Relaxed structures: TaMo4Si3

One point defect at a time was put into TaMo4Si3: Mo-on-Si antisite (next to 8 Mo and 2 Si); Mo vacancy; Mo-on-Ta antisite. The perfect cell has 32 atoms. Its lattice was held, and the atoms relaxed.

A neutral Mo-on-Si antisite (next to 8 Mo and 2 Si) in TaMo4Si3 (C2/c), 32-atom cell, relaxed in r2SCAN:
32
Lattice="-4.8348 4.8348 2.4904 4.8348 4.8348 2.4904 0 0 -9.9615" pbc="T T T"
Si -0.008 0.012 -8.67
Mo 0.696 2.169 -7.452
Si -1.665 3.187 -7.443
Mo 2.641 4.143 -7.425
Ta 0.003 4.846 -6.221
Mo -0.702 2.17 -4.993
Si 1.66 3.175 -4.986
Mo -2.672 4.141 -4.972
Mo 2.668 5.54 -4.958
Si -1.653 6.502 -4.95
Mo 0.698 7.482 -4.928
Si -4.833 4.835 -3.736
Ta 0.002 4.835 -3.736
Mo 0.698 2.187 -2.543
Si -1.653 3.168 -2.521
Mo 2.668 4.13 -2.513
Mo -2.672 5.529 -2.5
Si 1.66 6.494 -2.485
Mo -0.702 7.5 -2.479
Ta 0.003 4.823 -1.25
Mo -2.652 4.142 -0.057
Mo -0.681 2.197 0.048
Si 1.666 3.177 0.003
Mo 2.641 5.526 -0.046
Si -1.665 6.482 -0.028
Mo 0.696 7.501 -0.019
Mo -4.831 4.835 1.245
Ta -0.01 4.835 1.245
Si -0.008 9.658 1.199
Mo -0.681 7.473 2.443
Mo -2.652 5.527 2.547
Si 1.666 6.493 2.487

A neutral Mo-on-Si antisite (next to 8 Mo and 2 Si) in TaMo4Si3 (C2/c), 32-atom cell, relaxed in PBEsol:
32
Lattice="-4.8166 4.8165 2.4783 4.8166 4.8165 2.4783 0 0 -9.9133" pbc="T T T"
Si -0.005 0.01 -8.635
Mo 0.694 2.162 -7.418
Si -1.658 3.173 -7.412
Mo 2.631 4.123 -7.394
Ta 0.002 4.827 -6.191
Mo -0.702 2.163 -4.967
Si 1.652 3.164 -4.961
Mo -2.659 4.122 -4.948
Mo 2.657 5.518 -4.937
Si -1.647 6.476 -4.93
Mo 0.699 7.451 -4.911
Si -4.814 4.816 -3.717
Ta 0.001 4.816 -3.717
Mo 0.699 2.181 -2.524
Si -1.647 3.157 -2.505
Mo 2.657 4.115 -2.498
Mo -2.659 5.511 -2.487
Si 1.652 6.469 -2.474
Mo -0.702 7.47 -2.468
Ta 0.002 4.806 -1.244
Mo -0.683 2.189 0.041
Si 1.658 3.166 0.002
Mo -2.639 4.122 -0.047
Mo 2.631 5.51 -0.041
Si -1.658 6.459 -0.023
Mo 0.694 7.471 -0.017
Mo -4.814 4.816 1.239
Ta -0.006 4.816 1.239
Si -0.005 9.622 1.2
Mo -0.683 7.444 2.437
Mo -2.639 5.511 2.525
Si 1.658 6.467 2.476

A neutral Mo vacancy in TaMo4Si3 (C2/c), 32-atom cell, relaxed in r2SCAN:
31
Lattice="-4.8348 4.8348 2.4904 4.8348 4.8348 2.4904 0 0 -9.9615" pbc="T T T"
Si 0.007 0.091 -8.697
Si -1.516 3.095 -7.464
Mo 2.681 4.158 -7.468
Si 0.028 0.096 -6.256
Ta -0.001 4.833 -6.216
Si 1.646 3.173 -5.01
Mo -2.697 4.146 -4.988
Mo 2.673 5.554 -4.961
Si -1.737 6.515 -4.999
Mo 0.711 7.517 -4.96
Mo -0.696 2.147 -4.915
Ta -0.022 4.844 -3.736
Mo 0.731 2.157 -2.499
Si -1.661 3.162 -2.489
Mo 2.661 4.113 -2.506
Mo -2.68 5.52 -2.473
Si 1.654 6.506 -2.507
Mo -0.71 7.51 -2.508
Ta 0.015 4.832 -1.245
Mo -0.705 2.149 -0.074
Mo -2.686 4.148 -0.007
Mo 2.656 5.533 -0.03
Si -1.636 6.477 0.024
Mo 0.683 7.522 -0.03
Si 1.652 3.141 0.082
Ta 0.036 4.822 1.249
Si 4.809 4.817 1.244
Si -0.014 9.648 1.241
Mo -2.676 5.477 2.475
Si 1.648 6.519 2.511
Mo -0.721 7.491 2.499

A neutral Mo vacancy in TaMo4Si3 (C2/c), 32-atom cell, relaxed in PBEsol:
31
Lattice="-4.8166 4.8165 2.4783 4.8166 4.8165 2.4783 0 0 -9.9133" pbc="T T T"
Si 0.013 0.096 -8.653
Si -1.51 3.076 -7.429
Mo 2.674 4.145 -7.432
Si 0.031 0.101 -6.226
Ta -0.009 4.821 -6.186
Si 1.635 3.158 -5.001
Mo -2.681 4.122 -4.961
Si -1.753 6.492 -4.969
Mo -0.701 2.145 -4.895
Mo 2.657 5.525 -4.937
Mo 0.705 7.488 -4.938
Ta -0.023 4.827 -3.72
Mo 0.732 2.155 -2.486
Si -1.652 3.149 -2.476
Mo 2.651 4.096 -2.495
Mo -2.663 5.502 -2.459
Si 1.646 6.477 -2.498
Mo -0.708 7.483 -2.492
Ta 0.019 4.811 -1.238
Mo -0.708 2.147 -0.069
Mo -2.67 4.127 -0.006
Mo 2.643 5.511 -0.029
Si -1.629 6.453 0.019
Mo 0.685 7.492 -0.027
Si 1.647 3.124 0.09
Ta 0.036 4.805 1.244
Si 4.794 4.803 1.237
Si -0.012 9.616 1.235
Mo -2.658 5.455 2.459
Si 1.643 6.492 2.504
Mo -0.715 7.461 2.484

A neutral Mo-on-Ta antisite in TaMo4Si3 (C2/c), 32-atom cell, relaxed in r2SCAN:
32
Lattice="-4.8348 4.8348 2.4904 4.8348 4.8348 2.4904 0 0 -9.9615" pbc="T T T"
Mo 0.729 2.161 -7.472
Mo 2.674 4.111 -7.466
Si -1.635 3.198 -7.425
Si -4.833 4.835 -6.226
Mo 0.003 4.835 -6.226
Mo -0.718 2.157 -4.982
Si 1.646 3.189 -5.019
Mo -2.678 4.115 -4.977
Mo 2.674 5.559 -4.986
Si -1.635 6.472 -5.027
Mo 0.729 7.509 -4.98
Ta 0.001 4.831 -3.764
Mo 0.697 2.163 -2.497
Si -1.66 3.178 -2.492
Mo 2.672 4.132 -2.499
Mo -2.669 5.542 -2.498
Si 1.65 6.484 -2.481
Mo -0.708 7.502 -2.5
Si -0.002 0.003 -1.242
Si -4.834 4.835 -1.245
Ta -0.006 4.835 -1.245
Si -0.002 9.666 -1.249
Mo -0.708 2.168 0.01
Si 1.65 3.186 -0.009
Mo -2.669 4.128 0.008
Mo 2.672 5.538 0.009
Si -1.66 6.492 0.002
Mo 0.697 7.507 0.007
Ta 0.001 4.839 1.274
Mo -2.678 5.554 2.487
Si 1.646 6.48 2.529
Mo -0.718 7.513 2.491

A neutral Mo-on-Ta antisite in TaMo4Si3 (C2/c), 32-atom cell, relaxed in PBEsol:
32
Lattice="-4.8166 4.8165 2.4783 4.8166 4.8165 2.4783 0 0 -9.9133" pbc="T T T"
Mo 0.726 2.156 -7.434
Si -1.63 3.184 -7.391
Mo 2.66 4.095 -7.43
Si -4.815 4.816 -6.196
Mo 0.003 4.816 -6.196
Mo -0.716 2.153 -4.958
Si 1.64 3.177 -4.994
Mo -2.664 4.099 -4.955
Mo 2.66 5.538 -4.961
Si -1.63 6.449 -5.001
Mo 0.726 7.477 -4.957
Ta 0.001 4.813 -3.745
Mo 0.698 2.158 -2.484
Si -1.653 3.166 -2.479
Mo 2.659 4.113 -2.486
Mo -2.656 5.523 -2.486
Si 1.644 6.459 -2.47
Mo -0.707 7.471 -2.487
Si -0.002 0.003 -1.236
Si -4.816 4.816 -1.239
Ta -0.005 4.816 -1.239
Si -0.002 9.63 -1.243
Mo -0.707 2.162 0.009
Si 1.644 3.174 -0.008
Mo -2.656 4.11 0.007
Mo 2.659 5.52 0.008
Si -1.653 6.466 0.001
Mo 0.698 7.475 0.006
Ta 0.001 4.82 1.267
Mo -2.664 5.534 2.476
Si 1.64 6.456 2.516
Mo -0.716 7.48 2.48
